Relaxed structures: Immm RbO(011) on I-42d CuAlTe2(110)

8 cells of RbO(011) on 3 of CuAlTe2(110), with [100] along [1-10]; the film is strained by +2.8% and −2.6% in the plane and +0.4% along its normal. The learned potential PET-MAD placed the film on the substrate, for up to three pairs of terminations. DFT then relaxed up to 6 Å on each side of the interface, with the rest of the substrate held and the rest of the film rigid, and the same atoms of each slab alone.

The interface (27 Al, 27 Cu, 64 O, 64 Rb and 54 Te atoms), relaxed in r2SCAN+rVV10:
236
Lattice="4.9333 6.9338 0 -17.0849 6.9338 0 0 0 50.4" pbc="T T F"
Te -0.092 2.566 6.848
Te -9.837 9.5 6.848
Te -2.498 9.5 6.848
Te -12.335 6.087 7.19
Te -4.996 6.087 7.19
Te 2.344 6.087 7.19
Cu -0.405 0.307 7.889
Cu -10.15 7.241 7.889
Cu -2.811 7.241 7.889
Al -5.467 3.648 7.981
Al 1.873 3.648 7.981
Al -7.873 10.581 7.981
Cu -8.181 3.397 9.142
Cu -0.842 3.397 9.142
Cu -10.588 10.33 9.142
Te -3.499 2.682 9.379
Te -8.527 5.999 9.363
Te -1.187 5.999 9.363
Al -13.434 7.007 9.354
Al -6.095 7.007 9.354
Al 1.245 7.007 9.354
Te -13.245 9.616 9.379
Te -5.905 9.615 9.379
Te -10.933 12.933 9.363
Te 0.058 2.599 11.441
Cu -4.847 3.472 11.424
Te -9.688 9.533 11.441
Te -2.348 9.533 11.441
Cu -14.593 10.406 11.424
Cu -7.253 10.406 11.424
Te -12.235 6.05 11.513
Te -4.896 6.05 11.513
Te 2.443 6.05 11.513
Al -9.756 6.899 11.484
Al -2.417 6.899 11.484
Al -12.162 13.833 11.484
Te -3.676 2.569 13.563
Al -8.542 3.467 13.601
Al -1.203 3.467 13.601
Te -8.505 6.098 13.639
Te -1.166 6.098 13.639
Cu -13.415 6.934 13.601
Cu -6.076 6.934 13.601
Cu 1.264 6.934 13.601
Te -13.422 9.503 13.563
Te -6.083 9.503 13.563
Al -10.948 10.401 13.601
Te -10.911 13.032 13.639
Cu 0 0 15.728
Al -4.873 3.467 15.728
Al 2.467 3.467 15.728
Te -12.175 6.098 15.69
Te -4.836 6.098 15.69
Te 2.504 6.098 15.69
Cu -9.745 6.934 15.728
Cu -2.406 6.934 15.728
Al -7.279 10.401 15.728
Te -0.007 2.569 15.766
Te -9.752 9.503 15.766
Te -2.413 9.503 15.766
Te -8.549 6.036 17.818
Te -1.21 6.036 17.818
Te -10.955 12.97 17.818
Te -3.633 2.631 17.894
Cu -8.542 3.467 17.856
Cu -1.203 3.467 17.856
Al -13.415 6.934 17.856
Al -6.076 6.934 17.856
Al 1.264 6.934 17.856
Te -13.378 9.565 17.894
Te -6.039 9.565 17.894
Cu -10.948 10.401 17.856
Te 0.023 2.66 19.934
Te -9.688 9.571 19.936
Cu -4.869 3.424 20.036
Te -12.143 5.973 19.997
Te -4.852 6.012 20.017
Te 2.518 6.031 19.998
Al -17.018 6.959 20.001
Al -9.7 6.951 19.981
Al -2.403 6.977 19.959
Te -2.389 9.599 19.95
Cu -7.24 10.32 20.076
Cu -14.608 10.38 20.203
Te -3.749 2.429 22.127
Al -1.359 3.456 22.062
Te -8.474 6.067 22.135
Te -1.233 6.104 22.137
Te -13.316 9.186 22.093
Te -6.069 9.281 22.121
Al -10.96 10.309 22.131
Al -3.682 10.348 22.142
Te -10.791 12.952 22.095
Cu 1.297 6.647 22.182
Cu -13.132 6.442 22.342
Cu -5.876 6.535 22.347
Al 2.052 4.045 22.908
Al -5.408 4.174 23.218
Al -7.713 11.019 23.213
Cu -0.32 0.322 23.483
Cu -2.905 7.277 23.648
Cu -10.092 7.236 23.672
Te 0.072 2.736 24.096
Te 2.569 6.114 24.317
Te -9.705 9.656 24.338
Te -2.445 9.699 24.352
Te -12.077 6.126 24.688
Te -4.896 6.208 24.732
Rb -9.777 4.452 27.304
Rb -7.34 7.932 27.297
Rb -4.888 3.574 27.444
Rb -12.239 8.839 27.382
Rb -9.782 12.287 27.377
Rb -2.376 7.06 27.454
Rb -0.034 2.75 27.646
Rb 2.436 6.193 27.743
O -9.997 7.227 28.117
O -7.517 10.672 28.121
O -5.093 6.356 28.152
O -14.889 8.101 28.228
O -2.625 9.817 28.171
O -2.692 2.023 28.303
O -0.232 5.49 28.324
O -12.416 11.558 28.259
O -9.121 6.6 29.126
O -6.655 10.058 29.149
O -4.265 5.763 29.211
O -13.999 7.467 29.223
O -1.793 9.227 29.243
O -11.525 10.925 29.25
O -1.855 1.445 29.376
O 0.593 4.887 29.392
Rb -11.807 5.895 29.71
Rb -9.333 9.365 29.733
Rb -6.954 5.058 29.759
Rb -16.672 6.768 29.831
Rb -4.48 8.529 29.759
Rb -14.218 10.218 29.838
Rb -2.101 4.206 29.874
Rb 0.373 7.681 29.883
Rb -4.275 5.773 32.13
Rb -9.157 6.633 32.112
Rb -14.022 7.485 32.135
Rb -1.809 9.239 32.136
Rb -6.687 10.101 32.113
Rb -11.557 10.954 32.138
Rb -1.831 1.425 32.161
Rb 0.632 4.888 32.165
O -2.026 4.184 32.685
O -6.914 5.051 32.685
O -11.802 5.918 32.685
O -16.689 6.785 32.685
O 0.441 7.651 32.685
O -4.447 8.518 32.685
O -9.335 9.385 32.685
O -14.223 10.251 32.685
O -1.248 3.6 33.843
O -6.136 4.467 33.843
O -11.024 5.333 33.843
O 1.218 7.067 33.843
O -3.67 7.934 33.843
O -8.558 8.8 33.843
O -13.445 9.667 33.843
O -10.979 13.134 33.843
Rb 0.99 2.03 34.379
Rb -3.897 2.897 34.379
Rb -8.785 3.764 34.379
Rb 3.457 5.497 34.379
Rb -1.431 6.364 34.379
Rb -6.319 7.231 34.379
Rb -11.207 8.097 34.379
Rb -8.74 11.564 34.379
Rb -1.22 3.576 36.709
Rb -6.108 4.443 36.709
Rb -10.996 5.309 36.709
Rb 1.247 7.043 36.709
Rb -3.641 7.909 36.709
Rb -8.529 8.776 36.709
Rb -13.417 9.643 36.709
Rb -10.95 13.11 36.709
O 1.028 2.012 37.243
O -3.86 2.878 37.243
O -8.748 3.745 37.243
O 3.495 5.478 37.243
O -1.393 6.345 37.243
O -6.281 7.212 37.243
O -11.169 8.079 37.243
O -8.702 11.545 37.243
O -3.083 2.294 38.401
O -0.616 5.761 38.401
O -5.504 6.628 38.401
O -10.392 7.494 38.401
O -15.28 8.361 38.401
O -3.037 10.095 38.401
O -7.925 10.961 38.401
O -12.813 11.828 38.401
Rb -0.844 0.724 38.937
Rb 1.623 4.191 38.937
Rb -3.265 5.058 38.937
Rb -8.153 5.925 38.937
Rb -13.041 6.791 38.937
Rb -0.798 8.525 38.937
Rb -5.686 9.391 38.937
Rb -10.574 10.258 38.937
Rb -3.084 2.284 41.272
Rb -0.618 5.751 41.272
Rb -5.506 6.618 41.272
Rb -10.393 7.484 41.272
Rb -15.281 8.351 41.272
Rb -3.039 10.085 41.272
Rb -7.927 10.951 41.272
Rb -12.815 11.818 41.272
O -0.864 0.698 41.825
O 1.603 4.165 41.825
O -3.285 5.031 41.825
O -8.173 5.898 41.825
O -13.061 6.765 41.825
O -0.819 8.498 41.825
O -5.707 9.365 41.825
O -10.595 10.232 41.825
O -0.038 0.121 42.954
O 2.429 3.588 42.954
O -2.459 4.455 42.954
O -7.347 5.322 42.954
O -12.235 6.188 42.954
O 0.008 7.922 42.954
O -4.88 8.789 42.954
O -9.768 9.655 42.954
Rb -0.221 2.862 43.524
Rb -5.109 3.729 43.524
Rb -9.997 4.595 43.524
Rb 2.245 6.329 43.524
Rb -2.643 7.196 43.524
Rb -7.53 8.062 43.524
Rb -12.418 8.929 43.524
Rb -9.952 12.396 43.524

The strained slab of Immm RbO(011) alone (64 O and 64 Rb atoms), relaxed in r2SCAN+rVV10:
128
Lattice="4.9333 6.9338 0 -17.0849 6.9338 0 0 0 30.24" pbc="T T F"
Rb -0.031 2.741 7.14
Rb -4.918 3.609 7.14
Rb -9.804 4.478 7.14
Rb 2.436 6.208 7.14
Rb -2.451 7.076 7.14
Rb -7.337 7.945 7.14
Rb -12.225 8.812 7.14
Rb -9.758 12.279 7.14
O -2.704 2.032 7.742
O -0.237 5.499 7.743
O -5.124 6.367 7.743
O -10.01 7.236 7.743
O -14.897 8.103 7.742
O -2.657 9.834 7.742
O -7.543 10.703 7.742
O -12.431 11.57 7.742
O -1.837 1.417 8.808
O 0.63 4.883 8.808
O -4.257 5.751 8.808
O -9.143 6.62 8.808
O -14.03 7.487 8.808
O -1.79 9.218 8.808
O -6.676 10.087 8.808
O -11.564 10.954 8.808
Rb -2.061 4.187 9.404
Rb -6.947 5.056 9.404
Rb -11.833 5.925 9.404
Rb -16.721 6.791 9.404
Rb 0.406 7.654 9.404
Rb -4.48 8.523 9.404
Rb -9.366 9.392 9.404
Rb -14.254 10.258 9.404
Rb -1.848 1.45 11.723
Rb 0.619 4.917 11.723
Rb -4.269 5.784 11.724
Rb -9.157 6.651 11.724
Rb -14.045 7.517 11.724
Rb -1.802 9.251 11.724
Rb -6.69 10.118 11.724
Rb -11.578 10.984 11.724
O -2.033 4.21 12.261
O -6.921 5.076 12.261
O -11.809 5.943 12.261
O -16.697 6.81 12.261
O 0.433 7.676 12.261
O -4.455 8.543 12.261
O -9.342 9.41 12.261
O -14.23 10.277 12.261
O -1.256 3.625 13.419
O -6.144 4.492 13.419
O -11.032 5.359 13.419
O 1.211 7.092 13.419
O -3.677 7.959 13.419
O -8.565 8.826 13.419
O -13.453 9.692 13.419
O -10.986 13.159 13.419
Rb 0.983 2.056 13.955
Rb -3.905 2.922 13.955
Rb -8.793 3.789 13.955
Rb 3.45 5.522 13.955
Rb -1.438 6.389 13.955
Rb -6.326 7.256 13.955
Rb -11.214 8.123 13.955
Rb -8.747 11.589 13.955
Rb -1.227 3.601 16.285
Rb -6.115 4.468 16.285
Rb -11.003 5.335 16.285
Rb 1.239 7.068 16.285
Rb -3.649 7.935 16.285
Rb -8.537 8.801 16.285
Rb -13.424 9.668 16.285
Rb -10.958 13.135 16.285
O 1.021 2.037 16.819
O -3.867 2.904 16.819
O -8.755 3.77 16.819
O 3.487 5.504 16.819
O -1.401 6.37 16.819
O -6.289 7.237 16.819
O -11.176 8.104 16.819
O -8.71 11.571 16.819
O -3.09 2.319 17.977
O -0.623 5.786 17.977
O -5.511 6.653 17.977
O -10.399 7.52 17.977
O -15.287 8.386 17.977
O -3.045 10.12 17.977
O -7.933 10.986 17.977
O -12.82 11.853 17.977
Rb -0.851 0.75 18.512
Rb 1.616 4.216 18.512
Rb -3.272 5.083 18.512
Rb -8.16 5.95 18.512
Rb -13.048 6.817 18.512
Rb -0.806 8.55 18.512
Rb -5.694 9.417 18.512
Rb -10.581 10.284 18.512
Rb -3.092 2.309 20.848
Rb -0.625 5.776 20.848
Rb -5.513 6.643 20.848
Rb -10.401 7.51 20.848
Rb -15.289 8.376 20.848
Rb -3.046 10.11 20.848
Rb -7.934 10.977 20.848
Rb -12.822 11.843 20.848
O -0.872 0.723 21.401
O 1.595 4.19 21.401
O -3.293 5.057 21.401
O -8.181 5.923 21.401
O -13.069 6.79 21.401
O -0.826 8.523 21.401
O -5.714 9.39 21.401
O -10.602 10.257 21.401
O -0.045 0.147 22.53
O 2.421 3.613 22.53
O -2.466 4.48 22.53
O -7.354 5.347 22.53
O -12.242 6.214 22.53
O 0 7.947 22.53
O -4.888 8.814 22.53
O -9.775 9.68 22.53
Rb -0.229 2.887 23.1
Rb -5.117 3.754 23.1
Rb -10.005 4.621 23.1
Rb 2.238 6.354 23.1
Rb -2.65 7.221 23.1
Rb -7.538 8.088 23.1
Rb -12.426 8.954 23.1
Rb -9.959 12.421 23.1
